Relaxed structures: P63/mmc Ti(10-10) on I4/mmm Ba4As2O(101)

10 cells of Ti(10-10) on 3 of Ba4As2O(101), with [0001] along [1-1-1]; the film is strained by +2.5% and −0.5% in the plane and −0.9% along its normal. The learned potential PET-MAD placed the film on the substrate, for up to three pairs of terminations. DFT then relaxed up to 6 Å on each side of the interface, with the rest of the substrate held and the rest of the film rigid, and the same atoms of each slab alone.

The interface (As30Ba60O15Ti100), relaxed in r2SCAN+rVV10:
205
Lattice="2.568 8.9954 0 -15.4082 0 0 0 0 50.4" pbc="T T F"
Ba -12.849 1.162 7.509
Ba -7.713 1.162 7.509
Ba -2.577 1.162 7.509
Ba -10.275 6.144 8.297
Ba -5.139 6.144 8.297
Ba -0.003 6.144 8.297
As -12.845 4.04 8.424
As -7.709 4.04 8.424
As -2.573 4.04 8.424
As -12.849 8.78 9.161
As -7.713 8.78 9.161
As -2.577 8.78 9.161
Ba -10.278 2.876 10.403
Ba -5.142 2.876 10.403
Ba -0.006 2.876 10.403
O -10.276 5.985 10.863
O -5.14 5.985 10.863
O -0.004 5.985 10.863
Ba -12.844 5.905 11.058
Ba -7.708 5.905 11.058
Ba -2.572 5.905 11.058
Ba -10.279 8.682 11.806
Ba -5.143 8.682 11.806
Ba -0.007 8.682 11.806
As -12.84 2.888 12.834
As -7.704 2.888 12.834
As -2.568 2.888 12.834
Ba -10.272 5.132 13.502
Ba -5.136 5.132 13.502
Ba 0 5.132 13.502
As -12.84 7.376 14.171
As -7.704 7.376 14.171
As -2.568 7.376 14.171
Ba -10.272 1.505 15.101
Ba -5.136 1.505 15.101
Ba 0 1.505 15.101
Ba -12.84 4.399 15.963
O -10.272 4.399 15.963
Ba -7.704 4.399 15.963
O -5.136 4.399 15.963
Ba -2.568 4.399 15.963
O 0 4.399 15.963
Ba -10.272 7.293 16.826
Ba -5.136 7.293 16.826
Ba 0 7.293 16.826
As -12.84 1.422 17.756
As -7.704 1.422 17.756
As -2.568 1.422 17.756
Ba -10.272 3.666 18.425
Ba -5.136 3.666 18.425
Ba 0 3.666 18.425
As -12.84 5.91 19.093
As -7.704 5.91 19.093
As -2.568 5.91 19.093
Ba -10.272 0.038 20.024
Ba -5.136 0.038 20.024
Ba 0 0.038 20.024
Ba -12.84 2.933 20.886
O -10.272 2.933 20.886
Ba -7.704 2.933 20.886
O -5.136 2.933 20.886
Ba -2.568 2.933 20.886
O 0 2.933 20.886
Ba -10.272 5.827 21.748
Ba -5.136 5.827 21.748
Ba 0 5.827 21.748
As -10.272 8.951 22.679
As -5.136 8.951 22.679
As 0 8.951 22.679
Ba -10.272 2.199 23.347
Ba -5.136 2.199 23.347
Ba 0 2.199 23.347
As -12.84 4.443 24.015
As -7.704 4.443 24.015
As -2.568 4.443 24.015
Ba -12.84 7.568 24.946
Ba -7.704 7.568 24.946
Ba -2.568 7.568 24.946
Ba -7.649 1.429 25.727
Ba -12.78 1.467 26.013
O -0.004 1.555 26.038
O -10.219 1.795 26.033
O -5.181 1.998 26.08
Ba -2.696 1.419 26.155
Ba -10.201 4.461 26.196
Ba -5.149 4.529 26.221
Ba -0.175 4.29 26.284
As -10.048 7.483 27.236
As -0.07 7.361 27.28
As -5.087 7.652 27.267
Ba 0.061 0.44 28.432
Ba -9.947 0.882 28.549
Ba -5.584 1.671 29.036
As -2.22 2.986 29.32
Ba -2.831 6.299 29.35
Ba 0.943 5.064 29.749
Ba -6.786 6.311 29.657
As -12.78 2.198 29.841
Ba -10.429 4.426 30.03
O -13.007 7.172 30.344
Ba -10.418 8.022 30.319
O -2.677 8.626 30.342
Ba -0.055 8.781 30.345
As -7.95 2.666 31.012
O -8.719 6.213 31.466
Ti -1.752 3.106 32.015
Ti -3.098 8.518 32.115
Ti -14.122 2.235 32.154
Ti -4.418 3.882 32.2
Ti -12.98 6.867 32.159
Ti -8.639 0.459 32.285
Ti -11.407 1.401 32.296
Ti -7.482 4.865 32.381
Ti -10.113 5.879 32.837
Ti -0.443 7.348 32.779
Ti -7.984 7.608 32.876
Ti -2.529 5.804 33.095
Ti -5.286 6.67 33.07
Ti -6.437 2.184 33.157
Ti -9.397 3.131 33.223
Ti -12.251 4.118 33.159
Ti 0.444 4.912 33.165
Ti -0.849 0.535 33.255
Ti -3.657 1.358 33.254
Ti -10.895 8.657 33.327
Ti -0.25 2.734 34.738
Ti -3.024 3.6 34.733
Ti -4.594 8.975 34.716
Ti -10.05 0.857 34.754
Ti -12.825 1.878 34.781
Ti -5.831 4.457 34.77
Ti 1.122 7.2 34.843
Ti -1.877 8.132 34.812
Ti -8.61 5.376 34.903
Ti -11.689 6.351 34.872
Ti -1.014 5.478 35.539
Ti -2.278 0.938 35.635
Ti -7.917 2.678 35.593
Ti -10.771 3.665 35.591
Ti -3.862 6.291 35.606
Ti -6.618 7.224 35.565
Ti -9.499 8.119 35.565
Ti -14.88 0.086 35.677
Ti -5.096 1.82 35.653
Ti -13.633 4.499 35.657
Ti -8.579 0.467 37.32
Ti -11.404 1.367 37.32
Ti -14.229 2.266 37.32
Ti -1.645 3.166 37.32
Ti -4.47 4.065 37.32
Ti -7.295 4.965 37.32
Ti -10.12 5.864 37.32
Ti -12.945 6.764 37.32
Ti -0.361 7.663 37.32
Ti -3.186 8.563 37.32
Ti -0.876 0.467 38.126
Ti -3.701 1.367 38.126
Ti -6.526 2.266 38.126
Ti -9.351 3.166 38.126
Ti -12.176 4.065 38.126
Ti 0.407 4.965 38.126
Ti -2.417 5.864 38.126
Ti -5.242 6.764 38.126
Ti -8.067 7.663 38.126
Ti -10.892 8.563 38.126
Ti -7.167 0.025 39.839
Ti -9.992 0.924 39.839
Ti -12.817 1.824 39.839
Ti -0.233 2.724 39.839
Ti -3.058 3.623 39.839
Ti -5.883 4.523 39.839
Ti -8.708 5.422 39.839
Ti -11.533 6.322 39.839
Ti 1.051 7.221 39.839
Ti -1.774 8.121 39.839
Ti -14.873 0.024 40.613
Ti -2.29 0.924 40.613
Ti -5.115 1.823 40.613
Ti -7.94 2.723 40.613
Ti -10.764 3.622 40.613
Ti -13.589 4.522 40.613
Ti -1.006 5.421 40.613
Ti -3.831 6.321 40.613
Ti -6.656 7.22 40.613
Ti -9.48 8.12 40.613
Ti -8.584 0.476 42.211
Ti -11.409 1.376 42.211
Ti -14.233 2.275 42.211
Ti -1.65 3.175 42.211
Ti -4.475 4.074 42.211
Ti -7.3 4.974 42.211
Ti -10.125 5.873 42.211
Ti -12.95 6.773 42.211
Ti -0.366 7.672 42.211
Ti -3.191 8.572 42.211
Ti -0.883 0.476 42.974
Ti -3.708 1.375 42.974
Ti -6.532 2.275 42.974
Ti -9.357 3.175 42.974
Ti -12.182 4.074 42.974
Ti 0.401 4.974 42.974
Ti -2.423 5.873 42.974
Ti -5.248 6.773 42.974
Ti -8.073 7.672 42.974
Ti -10.898 8.572 42.974

The strained slab of P63/mmc Ti(10-10) alone (Ti100), relaxed in r2SCAN+rVV10:
100
Lattice="2.568 8.9954 0 -15.4082 0 0 0 0 24" pbc="T T F"
Ti -8.235 0.569 6.669
Ti -11.06 1.469 6.669
Ti -13.885 2.368 6.669
Ti -1.302 3.268 6.669
Ti -4.127 4.167 6.669
Ti -6.952 5.067 6.669
Ti -9.776 5.966 6.669
Ti -12.601 6.866 6.669
Ti -0.018 7.765 6.669
Ti -2.843 8.665 6.669
Ti -0.532 0.57 7.451
Ti -3.356 1.469 7.451
Ti -6.181 2.369 7.451
Ti -9.006 3.268 7.451
Ti -11.831 4.168 7.451
Ti 0.752 5.068 7.451
Ti -2.072 5.967 7.451
Ti -4.897 6.867 7.451
Ti -7.722 7.766 7.451
Ti -10.547 8.666 7.451
Ti -6.822 0.12 9.081
Ti -9.647 1.02 9.081
Ti -12.472 1.92 9.081
Ti 0.111 2.819 9.081
Ti -2.713 3.719 9.081
Ti -5.538 4.618 9.081
Ti -8.363 5.518 9.081
Ti -11.188 6.417 9.081
Ti 1.395 7.317 9.081
Ti -1.429 8.216 9.081
Ti -14.527 0.121 9.882
Ti -1.944 1.02 9.882
Ti -4.769 1.92 9.882
Ti -7.593 2.82 9.882
Ti -10.418 3.719 9.882
Ti -13.243 4.619 9.882
Ti -0.66 5.518 9.882
Ti -3.485 6.418 9.882
Ti -6.31 7.317 9.882
Ti -9.134 8.217 9.882
Ti -8.233 0.568 11.594
Ti -11.058 1.468 11.594
Ti -13.883 2.367 11.594
Ti -1.3 3.267 11.594
Ti -4.125 4.166 11.594
Ti -6.949 5.066 11.594
Ti -9.774 5.965 11.594
Ti -12.599 6.865 11.594
Ti -0.016 7.764 11.594
Ti -2.841 8.664 11.594
Ti -0.531 0.568 12.4
Ti -3.356 1.468 12.4
Ti -6.181 2.367 12.4
Ti -9.006 3.267 12.4
Ti -11.831 4.166 12.4
Ti 0.753 5.066 12.4
Ti -2.072 5.965 12.4
Ti -4.897 6.865 12.4
Ti -7.722 7.764 12.4
Ti -10.546 8.664 12.4
Ti -6.822 0.126 14.113
Ti -9.646 1.025 14.113
Ti -12.471 1.925 14.113
Ti 0.112 2.825 14.113
Ti -2.713 3.724 14.113
Ti -5.537 4.624 14.113
Ti -8.362 5.523 14.113
Ti -11.187 6.423 14.113
Ti 1.396 7.322 14.113
Ti -1.429 8.222 14.113
Ti -14.528 0.125 14.887
Ti -1.945 1.025 14.887
Ti -4.769 1.924 14.887
Ti -7.594 2.824 14.887
Ti -10.419 3.723 14.887
Ti -13.244 4.623 14.887
Ti -0.661 5.522 14.887
Ti -3.485 6.422 14.887
Ti -6.31 7.322 14.887
Ti -9.135 8.221 14.887
Ti -8.238 0.577 16.485
Ti -11.063 1.477 16.485
Ti -13.888 2.376 16.485
Ti -1.305 3.276 16.485
Ti -4.13 4.175 16.485
Ti -6.954 5.075 16.485
Ti -9.779 5.974 16.485
Ti -12.604 6.874 16.485
Ti -0.021 7.773 16.485
Ti -2.845 8.673 16.485
Ti -0.537 0.577 17.248
Ti -3.362 1.476 17.248
Ti -6.187 2.376 17.248
Ti -9.012 3.276 17.248
Ti -11.837 4.175 17.248
Ti 0.747 5.075 17.248
Ti -2.078 5.974 17.248
Ti -4.903 6.874 17.248
Ti -7.728 7.773 17.248
Ti -10.553 8.673 17.248

The interface (As30Ba60O15Ti100), relaxed in r2SCAN+rVV10:
205
Lattice="2.568 8.9954 0 -15.4082 0 0 0 0 50.4" pbc="T T F"
Ba -12.845 6.995 7.507
Ba -7.709 6.995 7.507
Ba -2.573 6.995 7.507
O -10.277 7.694 7.695
O -5.141 7.694 7.695
O -0.005 7.694 7.695
Ba -12.847 0.966 8.749
Ba -7.711 0.966 8.749
Ba -2.575 0.966 8.749
As -12.837 4.229 9.519
As -7.701 4.229 9.519
As -2.565 4.229 9.519
Ba -10.27 6.248 9.859
Ba -5.134 6.248 9.859
Ba 0.002 6.248 9.859
As -12.846 8.772 10.575
As -7.71 8.772 10.575
As -2.574 8.772 10.575
Ba -10.273 2.93 11.644
Ba -5.137 2.93 11.644
Ba -0.001 2.93 11.644
Ba -12.84 5.865 12.437
O -10.272 5.865 12.437
Ba -7.704 5.865 12.437
O -5.136 5.865 12.437
Ba -2.568 5.865 12.437
O 0 5.865 12.437
Ba -10.272 8.759 13.299
Ba -5.136 8.759 13.299
Ba 0 8.759 13.299
As -12.84 2.888 14.229
As -7.704 2.888 14.229
As -2.568 2.888 14.229
Ba -10.272 5.132 14.898
Ba -5.136 5.132 14.898
Ba 0 5.132 14.898
As -12.84 7.376 15.566
As -7.704 7.376 15.566
As -2.568 7.376 15.566
Ba -10.272 1.505 16.497
Ba -5.136 1.505 16.497
Ba 0 1.505 16.497
Ba -12.84 4.399 17.359
O -10.272 4.399 17.359
Ba -7.704 4.399 17.359
O -5.136 4.399 17.359
Ba -2.568 4.399 17.359
O 0 4.399 17.359
Ba -10.272 7.293 18.221
Ba -5.136 7.293 18.221
Ba 0 7.293 18.221
As -12.84 1.422 19.152
As -7.704 1.422 19.152
As -2.568 1.422 19.152
Ba -10.272 3.666 19.82
Ba -5.136 3.666 19.82
Ba 0 3.666 19.82
As -12.84 5.91 20.488
As -7.704 5.91 20.488
As -2.568 5.91 20.488
Ba -10.272 0.038 21.419
Ba -5.136 0.038 21.419
Ba 0 0.038 21.419
Ba -12.84 2.933 22.281
O -10.272 2.933 22.281
Ba -7.704 2.933 22.281
O -5.136 2.933 22.281
Ba -2.568 2.933 22.281
O 0 2.933 22.281
Ba -10.272 5.827 23.143
Ba -5.136 5.827 23.143
Ba 0 5.827 23.143
As -10.272 8.951 24.074
As -5.136 8.951 24.074
As 0 8.951 24.074
Ba -10.272 2.199 24.742
Ba -5.136 2.199 24.742
Ba 0 2.199 24.742
As -12.84 4.443 25.411
As -7.704 4.443 25.411
As -2.568 4.443 25.411
Ba -12.823 7.577 26.109
Ba -7.734 7.673 26.151
Ba -2.554 7.51 26.32
Ba -12.865 1.504 27.224
Ba -2.615 1.261 27.33
Ba -7.72 1.399 27.271
O -0.051 1.571 27.29
O -10.285 1.743 27.302
O -5.153 1.845 27.347
Ba -10.043 4.36 27.619
Ba -5.282 4.365 27.838
Ba -0.072 4.033 28.244
As -10.298 7.495 28.189
As -5.121 7.723 28.909
As 0.023 7.319 29.128
Ba -15.299 0.232 29.752
Ba -10.451 1.169 29.945
Ba -5.29 1.057 29.981
Ba -12.444 5.702 29.964
Ba -2.792 5.849 30.071
Ba -7.852 6.58 30.054
As -7.974 3.331 30.328
As -2.267 2.52 30.379
As -13.424 2.762 30.876
Ti 0.303 7.016 31.97
Ti -5.122 8.336 32.082
Ti -0.412 2.466 32.227
Ti -6.287 3.913 32.298
Ti -9.293 4.595 32.327
Ti -3.607 3.263 32.404
Ti -2.259 7.683 32.635
Ti -13.275 0.873 32.68
Ti -2.693 0.677 32.777
Ti -10.477 0.149 32.897
Ti -11.868 6.129 32.939
Ti -8.335 2.108 32.973
Ti -14.055 4.383 33.033
Ti -9.689 7.277 33.001
Ti -11.466 3.109 33.076
Ti -1.385 5.043 33.192
Ti -4.317 5.904 33.209
Ti 2.371 8.662 33.171
Ti -5.563 1.353 33.252
Ti -7.038 6.61 33.261
Ti -2.052 2.716 34.73
Ti -0.684 7.337 34.696
Ti -14.609 1.959 34.784
Ti -4.881 3.685 34.817
Ti -7.7 4.454 34.777
Ti -6.233 8.961 34.783
Ti -10.341 5.375 34.878
Ti -13.537 6.41 34.868
Ti -3.644 8.158 34.88
Ti -11.835 1.104 34.968
Ti -11.297 8.166 35.317
Ti -9.717 2.682 35.505
Ti -2.77 5.481 35.55
Ti -4.104 0.978 35.566
Ti -6.91 1.859 35.625
Ti -12.587 3.752 35.568
Ti -0.062 4.571 35.627
Ti -8.402 7.29 35.586
Ti -1.261 0.111 35.658
Ti -5.641 6.308 35.688
Ti -10.392 0.517 37.312
Ti -13.216 1.417 37.312
Ti -0.633 2.316 37.312
Ti -3.458 3.216 37.312
Ti -6.283 4.115 37.312
Ti -9.108 5.015 37.312
Ti -11.932 5.914 37.312
Ti 0.651 6.814 37.312
Ti -2.174 7.713 37.312
Ti -4.999 8.613 37.312
Ti -2.689 0.517 38.117
Ti -5.514 1.417 38.117
Ti -8.339 2.316 38.117
Ti -11.164 3.216 38.117
Ti -13.989 4.115 38.117
Ti -1.405 5.015 38.117
Ti -4.23 5.914 38.117
Ti -7.055 6.814 38.117
Ti -9.88 7.713 38.117
Ti -12.704 8.613 38.117
Ti -8.979 0.075 39.83
Ti -11.804 0.974 39.83
Ti -14.629 1.874 39.83
Ti -2.046 2.773 39.83
Ti -4.871 3.673 39.83
Ti -7.696 4.573 39.83
Ti -10.52 5.472 39.83
Ti -13.345 6.372 39.83
Ti -0.762 7.271 39.83
Ti -3.587 8.171 39.83
Ti -1.278 0.074 40.604
Ti -4.103 0.974 40.604
Ti -6.927 1.873 40.604
Ti -9.752 2.773 40.604
Ti -12.577 3.672 40.604
Ti 0.006 4.572 40.604
Ti -2.819 5.471 40.604
Ti -5.643 6.371 40.604
Ti -8.468 7.27 40.604
Ti -11.293 8.17 40.604
Ti -10.396 0.526 42.202
Ti -13.221 1.426 42.202
Ti -0.638 2.325 42.202
Ti -3.463 3.225 42.202
Ti -6.288 4.124 42.202
Ti -9.112 5.024 42.202
Ti -11.937 5.923 42.202
Ti 0.646 6.823 42.202
Ti -2.179 7.722 42.202
Ti -5.004 8.622 42.202
Ti -2.695 0.526 42.965
Ti -5.52 1.425 42.965
Ti -8.345 2.325 42.965
Ti -11.17 3.224 42.965
Ti -13.995 4.124 42.965
Ti -1.411 5.024 42.965
Ti -4.236 5.923 42.965
Ti -7.061 6.823 42.965
Ti -9.886 7.722 42.965
Ti -12.711 8.622 42.965
